Relaxed structures: Rb2TcCl2Br4

Films of Rb2TcCl2Br4 with (101) faces were cut to different thicknesses. Each has the bulk's composition, and bare surfaces. Indices refer to the conventional cell of the ordered crystal (I4/mmm). On the cubic axes of the simpler crystal in which Cl and Br aren't told apart, (101) is of the type {111}. The in-plane lattice was held at the bulk's, and all atoms relaxed.

Rb2TcCl2Br4 (I4/mmm), relaxed in PBEsol (Quantum ESPRESSO):
{"group": "I4/mmm", "cell": {"a": 7.159, "c": 10.104}, "sites": [["Br", "8h", 0.2455, 0.2455, 0], ["Cl", "4e", 0, 0, 0.2311], ["Rb", "4d", 0, 0.5, 0.25], ["Tc", "2a", 0, 0, 0]]}

Rb2TcCl2Br4 (I4/mmm), relaxed in LDA (SIESTA):
{"group": "I4/mmm", "cell": {"a": 6.973, "c": 9.762}, "sites": [["Br", "8h", 0.2488, 0.2488, 0.5], ["Cl", "4e", 0, 0, 0.2388], ["Rb", "4d", 0, 0.5, 0.25], ["Tc", "2a", 0, 0, 0]]}

The (101) surface of Rb2TcCl2Br4 (I4/mmm), 5.8 Å film, relaxed in r2SCAN (VASP):
9
Lattice="7.2472 0.028 0 -3.5888 6.2963 0 0 0 15.9207" pbc="T T F"
Br 3.584 0.104 6.469
Br 5.355 3.165 6.469
Rb 7.21 0.049 6.681
Cl 1.923 3.108 6.667
Tc 3.621 2.126 7.96
Rb 0.032 4.202 9.239
Cl 5.32 1.143 9.253
Br 1.887 1.086 9.452
Br 3.658 4.147 9.452

The (101) surface of Rb2TcCl2Br4 (I4/mmm), 5.8 Å film, relaxed in PBEsol (Quantum ESPRESSO):
9
Lattice="7.1525 -0.0027 0 -3.5682 6.1988 0 0 0 15.9207" pbc="T T F"
Br 3.527 0.07 6.481
Br 5.282 3.104 6.481
Rb 7.106 0.024 6.7
Cl 1.872 3.052 6.678
Tc 3.565 2.072 7.96
Cl 5.258 1.093 9.243
Rb 0.024 4.121 9.22
Br 1.848 1.041 9.44
Br 3.603 4.075 9.44

The (101) surface of Rb2TcCl2Br4 (I4/mmm), 5.8 Å film, relaxed in LDA (SIESTA):
9
Lattice="6.9379 0.0142 0 -3.4466 6.0213 0 0 0 15.9207" pbc="T T F"
Br 3.433 0.026 6.487
Br 5.18 3.046 6.487
Rb 6.898 0.037 6.713
Cl 1.778 2.999 6.673
Tc 3.463 2.024 7.96
Cl 5.148 1.05 9.247
Rb 0.028 4.011 9.208
Br 1.746 1.002 9.434
Br 3.493 4.023 9.434

The (101) surface of Rb2TcCl2Br4 (I4/mmm), 11.7 Å film, relaxed in r2SCAN (VASP):
18
Lattice="7.2472 0.028 0 -3.5888 6.2963 0 0 0 21.7621" pbc="T T F"
Br 3.606 0.091 6.421
Br 5.377 3.153 6.421
Rb 7.214 0.047 6.615
Cl 1.933 3.102 6.612
Tc 3.63 2.12 7.898
Cl 5.311 1.148 9.225
Rb 0.021 4.208 9.348
Br 1.892 1.078 9.379
Br 3.667 4.147 9.379
Rb 3.596 2.14 12.414
Br -0.051 2.201 12.383
Br 1.725 5.271 12.383
Cl -1.694 5.2 12.537
Tc -0.014 4.228 13.864
Rb 7.239 0.033 15.147
Cl 1.684 3.246 15.15
Br -1.761 3.196 15.342
Br 0.01 6.257 15.342

The (101) surface of Rb2TcCl2Br4 (I4/mmm), 11.7 Å film, relaxed in PBEsol (Quantum ESPRESSO):
18
Lattice="7.1525 -0.0027 0 -3.5682 6.1988 0 0 0 21.7621" pbc="T T F"
Br 3.539 0.066 6.493
Br 5.291 3.095 6.493
Rb 7.099 0.028 6.68
Cl 1.874 3.051 6.685
Tc 3.563 2.073 7.971
Cl 5.24 1.104 9.277
Br 1.84 1.038 9.43
Rb 0.003 4.133 9.36
Br 3.602 4.084 9.43
Br -0.059 2.136 12.332
Br 1.703 5.182 12.332
Rb 3.54 2.087 12.402
Cl -1.697 5.116 12.486
Tc -0.02 4.147 13.791
Cl 1.669 3.169 15.078
Rb -3.556 6.192 15.082
Br -1.748 3.125 15.269
Br 0.004 6.154 15.269

The (101) surface of Rb2TcCl2Br4 (I4/mmm), 11.7 Å film, relaxed in LDA (SIESTA):
18
Lattice="6.9379 0.0142 0 -3.4466 6.0213 0 0 0 21.7621" pbc="T T F"
Br 3.449 0.024 6.583
Br 5.19 3.034 6.583
Rb 6.896 0.039 6.773
Cl 1.781 2.997 6.773
Tc 3.464 2.024 8.066
Cl 5.135 1.057 9.372
Rb 0.01 4.021 9.401
Br 1.744 0.991 9.507
Br 3.502 4.03 9.507
Br -0.051 2.029 12.255
Br 1.707 5.068 12.255
Rb 3.441 2.037 12.361
Cl -1.683 5.001 12.39
Tc -0.013 4.035 13.696
Cl 1.671 3.061 14.989
Rb -3.445 6.02 14.989
Br 3.449 0.014 15.179
Br 5.199 3.039 15.179

The (101) surface of Rb2TcCl2Br4 (I4/mmm), 17.5 Å film, relaxed in r2SCAN (VASP):
27
Lattice="7.2472 0.028 0 -3.5888 6.2963 0 0 0 27.6034" pbc="T T F"
Br 3.625 0.081 6.413
Br 5.395 3.141 6.413
Rb 7.228 0.039 6.599
Cl 1.951 3.092 6.598
Tc 3.646 2.111 7.891
Cl 5.324 1.14 9.219
Rb 0.035 4.2 9.336
Br 1.904 1.068 9.363
Br 3.682 4.141 9.363
Br -0.019 2.183 12.345
Br 1.756 5.253 12.345
Rb 3.613 2.13 12.361
Cl -1.673 5.188 12.466
Tc -0.005 4.223 13.802
Cl 1.664 3.258 15.138
Rb 7.213 0.048 15.243
Br -1.766 3.193 15.259
Br 0.01 6.263 15.259
Br 1.675 1.082 18.241
Br 3.556 4.333 18.241
Rb -0.045 4.246 18.268
Cl 5.502 1.037 18.384
Tc 7.181 0.066 19.712
Rb 3.598 2.139 21.005
Cl -1.961 5.354 21.005
Br -0.046 2.068 21.191
Br 1.843 5.333 21.191

The (101) surface of Rb2TcCl2Br4 (I4/mmm), 17.5 Å film, relaxed in PBEsol (Quantum ESPRESSO):
27
Lattice="7.1525 -0.0027 0 -3.5682 6.1988 0 0 0 27.6034" pbc="T T F"
Br 3.549 0.06 6.495
Br 5.302 3.09 6.495
Rb 7.106 0.024 6.676
Cl 1.883 3.046 6.678
Tc 3.57 2.07 7.967
Cl 5.244 1.101 9.28
Br 1.843 1.035 9.423
Rb 0.01 4.129 9.379
Br 3.606 4.082 9.423
Br -0.034 2.126 12.353
Rb 3.551 2.08 12.372
Br 1.724 5.166 12.353
Cl -1.683 5.108 12.472
Tc -0.022 4.148 13.802
Cl 1.638 3.187 15.132
Rb 7.125 0.013 15.231
Br -1.769 3.129 15.251
Br -0.01 6.169 15.251
Br 1.68 1.061 18.18
Rb -0.054 4.166 18.225
Br 3.502 4.21 18.18
Cl 5.433 0.992 18.323
Tc 7.106 0.024 19.636
Rb 3.571 2.069 20.927
Cl -1.927 5.25 20.925
Br -0.025 2.036 21.109
Br 1.806 5.202 21.109

The (101) surface of Rb2TcCl2Br4 (I4/mmm), 17.5 Å film, relaxed in LDA (SIESTA):
27
Lattice="6.9379 0.0142 0 -3.4466 6.0213 0 0 0 27.6034" pbc="T T F"
Br 3.431 0.033 6.669
Br 5.173 3.045 6.669
Rb 6.874 0.051 6.855
Cl 1.76 3.009 6.852
Tc 3.442 2.036 8.146
Cl 5.11 1.072 9.462
Rb -0.01 4.033 9.507
Br 1.72 1.002 9.584
Br 3.48 4.044 9.584
Br -0.024 2.019 12.361
Rb 3.453 2.03 12.408
Br 1.729 5.05 12.361
Cl -1.668 4.992 12.468
Tc -0.012 4.034 13.802
Cl 1.644 3.076 15.135
Br 3.447 0.028 15.242
Rb 6.908 0.031 15.195
Br 5.185 3.033 15.242
Br 1.703 1.045 18.02
Br 3.434 4.039 18.02
Cl 5.251 0.99 18.142
Rb -0.014 4.036 18.096
Tc 6.919 0.025 19.458
Rb 3.487 2.01 20.749
Cl -1.784 5.06 20.751
Br -0.008 2.015 20.934
Br 1.741 5.038 20.934
